Relaxed structures from a DFT study of these cases:
- dicarbonyl(methylcyclopentadienyl)(nitrosyl)molybdenum adsorbed on bare Co(0001)
- the reaction Mo(MeCp)(CO)2(NO) → Mo(MeCp)(CO)(NO)* + CO* (Mo(MeCp)(CO)2(NO) = dicarbonyl(methylcyclopentadienyl)(nitrosyl)molybdenum) on bare Co(0001)
- the reaction Mo(MeCp)(CO)2(NO) → Mo(MeCp)(CO)2* + NO* (Mo(MeCp)(CO)2(NO) = dicarbonyl(methylcyclopentadienyl)(nitrosyl)molybdenum) on bare Co(0001)
- the reaction Mo(MeCp)(CO)2(NO) → O* + C8H7MoNO2* (Mo(MeCp)(CO)2(NO) = dicarbonyl(methylcyclopentadienyl)(nitrosyl)molybdenum) on bare Co(0001)
- the reaction Mo(MeCp)(CO)2(NO) → C8H6MoNO3* + H* (by C-H scission; Mo(MeCp)(CO)2(NO) = dicarbonyl(methylcyclopentadienyl)(nitrosyl)molybdenum) on bare Co(0001)

They can include metastable forms and reference structures, such as a clean host or a free molecule. Learned potentials proposed many of the starting structures, and made any amorphous part.

A slab (C8Co64H7MoNO3, net moment 112.6 μB), relaxed in r2SCAN+rVV10 with the first 32 atoms held:
84
Lattice="9.8533 0 0 -4.9267 8.5332 0 0 0 27.5" pbc="T T F"
Co 0 1.422 6
Co 2.463 1.422 6
Co 4.927 1.422 6
Co 7.39 1.422 6
Co -1.232 3.556 6
Co 1.232 3.556 6
Co 3.695 3.556 6
Co 6.158 3.556 6
Co -2.463 5.689 6
Co 0 5.689 6
Co 2.463 5.689 6
Co 4.927 5.689 6
Co -3.695 7.822 6
Co -1.232 7.822 6
Co 1.232 7.822 6
Co 3.695 7.822 6
Co 1.232 0.711 8.001
Co 3.695 0.711 8.001
Co 6.158 0.711 8.001
Co 8.622 0.711 8.001
Co 0 2.844 8.001
Co 2.463 2.844 8.001
Co 4.927 2.844 8.001
Co 7.39 2.844 8.001
Co -1.232 4.978 8.001
Co 1.232 4.978 8.001
Co 3.695 4.978 8.001
Co 6.158 4.978 8.001
Co -2.463 7.111 8.001
Co 0 7.111 8.001
Co 2.463 7.111 8.001
Co 4.927 7.111 8.001
Co 3.687 3.547 10.042
Co 1.232 3.555 10.034
Co -0.006 5.679 10.044
Co 2.472 5.686 10.03
Co 4.932 5.691 10.042
Co 1.224 7.82 10.036
Co 0.007 1.432 10.11
Co 2.444 1.405 10.114
Co 4.907 1.409 10.067
Co 7.4 1.418 10.074
Co 6.159 3.536 10.053
Co -1.244 3.557 10.053
Co -2.466 5.694 10.051
Co -3.706 7.826 10.063
Co -1.241 7.837 10.058
Co 3.709 7.837 10.065
Co 6.175 4.944 11.95
Co 3.713 4.965 11.929
Co 2.425 7.118 11.931
Co 6.149 0.717 11.965
Co 4.935 2.822 11.967
Co 7.42 2.829 12.014
Co -0.04 2.892 12.043
Co 2.516 2.851 12.04
Co -1.243 5.009 11.963
Co 1.244 5.058 12.012
Co 4.914 7.045 11.995
Co -2.431 7.112 11.972
Co -0.005 7.128 11.959
Co 8.61 0.698 12.1
Co 1.187 0.652 12.158
Co 3.68 0.718 12.157
N 1.227 3.638 13.165
C 2.395 0.857 13.537
C 4.795 8.382 13.607
O 4.801 7.213 14.034
Mo 0.002 1.733 14.333
O 1.287 3.458 14.438
H 6.285 0.219 14.501
O 2.147 0.993 14.73
H 6.96 2.817 14.778
H 2.543 7.518 14.98
C 7.789 2.385 15.322
C 2.06 8.449 15.282
C 7.969 0.992 15.577
C -1.011 3.093 15.943
H -0.849 4.158 15.883
H 1.477 8.246 16.186
C 9.172 0.849 16.328
C -0.144 2.149 16.561
H 4.666 8.442 16.651
H 0.78 2.375 17.071
